Relaxed structures: MgNi4As2

One point defect at a time was put into MgNi4As2: Ni-on-Mg antisite; Mg-on-Ni antisite; As vacancy. The perfect cell has 28 atoms. Its lattice was held, and the atoms relaxed.

A neutral Ni-on-Mg antisite in MgNi4As2 (P42/mnm), 28-atom cell, relaxed in r2SCAN:
{"group": "Imm2", "cell": {"a": 10.085, "b": 10.085, "c": 7.314}, "sites": [["As", "4c", 0.2267, 0, 0.2468], ["As", "4c", 0.2283, 0, 0.7397], ["As", "4d", 0, 0.2341, 0.9932], ["As", "4d", 0, 0.2841, 0.4956], ["Mg", "2a", 0, 0, 0.5286], ["Mg", "2b", 0, 0.5, 0.2106], ["Mg", "2b", 0, 0.5, 0.7697], ["Ni", "2a", 0, 0, 0.1688], ["Ni", "8e", 0.1301, 0.2108, 0.2529], ["Ni", "8e", 0.1306, 0.2089, 0.7351], ["Ni", "8e", 0.1938, 0.371, 0.9926], ["Ni", "8e", 0.2122, 0.3719, 0.4928]]}

A neutral Ni-on-Mg antisite in MgNi4As2 (P42/mnm), 28-atom cell, relaxed in PBEsol:
{"group": "Imm2", "cell": {"a": 10.03, "b": 10.03, "c": 7.316}, "sites": [["As", "4c", 0.2264, 0, 0.2491], ["As", "4c", 0.2266, 0, 0.7393], ["As", "4d", 0, 0.2268, 0.9931], ["As", "4d", 0, 0.2881, 0.4954], ["Mg", "2a", 0, 0, 0.522], ["Mg", "2b", 0, 0.5, 0.2094], ["Mg", "2b", 0, 0.5, 0.7748], ["Ni", "2a", 0, 0, 0.1598], ["Ni", "8e", 0.1298, 0.2119, 0.2549], ["Ni", "8e", 0.1304, 0.2108, 0.7334], ["Ni", "8e", 0.1936, 0.3702, 0.9938], ["Ni", "8e", 0.2156, 0.3724, 0.4935]]}

A neutral Mg-on-Ni antisite in MgNi4As2 (P42/mnm), 28-atom cell, relaxed in r2SCAN:
28
Lattice="0 0 7.3139 7.1309 0 3.6569 0 7.1309 3.6569" pbc="T T T"
Ni 0.56 2.305 1.846
Ni 2.465 0.577 1.866
Mg 7.004 0.024 3.657
Mg 0.007 0.111 3.657
Ni 4.143 1.125 3.657
As 2.001 1.974 3.657
Ni 1.254 4.111 3.657
Ni 2.465 0.577 5.448
Mg 3.594 3.624 5.381
As 1.605 5.622 5.391
As 5.499 1.621 5.482
Ni 0.56 2.305 5.468
Ni 4.199 1.111 7.314
As 2.013 1.832 7.314
Ni 6 2.989 7.314
Mg 0.951 4.098 7.314
As 5.071 5.123 7.314
Ni 2.907 5.893 7.314
Ni 6.578 4.75 9.048
As 5.499 1.621 9.145
Ni 4.743 6.551 9.114
Mg 3.594 3.624 9.247
As 1.605 5.622 9.237
Ni 5.825 3.008 10.971
As 5.286 5.229 10.971
Ni 3.087 5.974 10.971
Ni 4.743 6.551 12.828
Ni 6.578 4.75 12.893

A neutral Mg-on-Ni antisite in MgNi4As2 (P42/mnm), 28-atom cell, relaxed in PBEsol:
28
Lattice="0 0 7.3163 7.0924 0 3.6581 0 7.0924 3.6581" pbc="T T T"
Ni 0.57 2.297 1.84
Ni 2.471 0.587 1.867
Mg 6.948 0.024 3.658
Mg 0.007 0.114 3.658
Ni 4.136 1.106 3.658
As 1.995 1.966 3.658
Ni 1.235 4.098 3.658
Ni 2.471 0.587 5.449
Mg 3.563 3.607 5.38
As 1.583 5.609 5.387
As 5.469 1.614 5.484
Ni 0.57 2.297 5.477
Ni 4.189 1.099 7.316
As 2.006 1.814 7.316
Ni 5.986 2.955 7.316
Mg 0.958 4.085 7.316
As 5.036 5.081 7.316
Ni 2.88 5.875 7.316
As 5.469 1.614 9.149
Ni 6.529 4.705 9.056
Ni 4.715 6.505 9.115
As 1.583 5.609 9.246
Mg 3.563 3.607 9.252
Ni 5.802 2.985 10.974
As 5.253 5.202 10.974
Ni 3.061 5.947 10.974
Ni 4.715 6.505 12.834
Ni 6.529 4.705 12.893

A neutral As vacancy in MgNi4As2 (P42/mnm), 28-atom cell, relaxed in r2SCAN:
{"group": "Imm2", "cell": {"a": 7.314, "b": 10.085, "c": 10.085}, "sites": [["As", "2a", 0, 0, 0.253], ["As", "2b", 0, 0.5, 0.2216], ["As", "2b", 0, 0.5, 0.7928], ["As", "8e", 0.2473, 0.2774, 0.5044], ["Mg", "2a", 0, 0, 0.8372], ["Mg", "2b", 0, 0.5, 0.508], ["Mg", "4c", 0.2095, 0, 0.534], ["Ni", "4d", 0, 0.1889, 0.3835], ["Ni", "4d", 0, 0.2021, 0.6394], ["Ni", "4d", 0, 0.2776, 0.8726], ["Ni", "4d", 0, 0.2847, 0.128], ["Ni", "8e", 0.2265, 0.3619, 0.2917], ["Ni", "8e", 0.2435, 0.3715, 0.7155]]}

A neutral As vacancy in MgNi4As2 (P42/mnm), 28-atom cell, relaxed in PBEsol:
{"group": "Imm2", "cell": {"a": 7.316, "b": 10.03, "c": 10.03}, "sites": [["As", "2a", 0, 0, 0.2505], ["As", "2b", 0, 0.5, 0.2197], ["As", "2b", 0, 0.5, 0.7967], ["As", "8e", 0.2468, 0.2785, 0.5044], ["Mg", "2a", 0, 0, 0.8464], ["Mg", "2b", 0, 0.5, 0.5089], ["Mg", "4c", 0.2096, 0, 0.5302], ["Ni", "4d", 0, 0.1908, 0.3821], ["Ni", "4d", 0, 0.2031, 0.6388], ["Ni", "4d", 0, 0.2768, 0.8736], ["Ni", "4d", 0, 0.2821, 0.1286], ["Ni", "8e", 0.2282, 0.363, 0.2901], ["Ni", "8e", 0.2422, 0.3719, 0.7169]]}
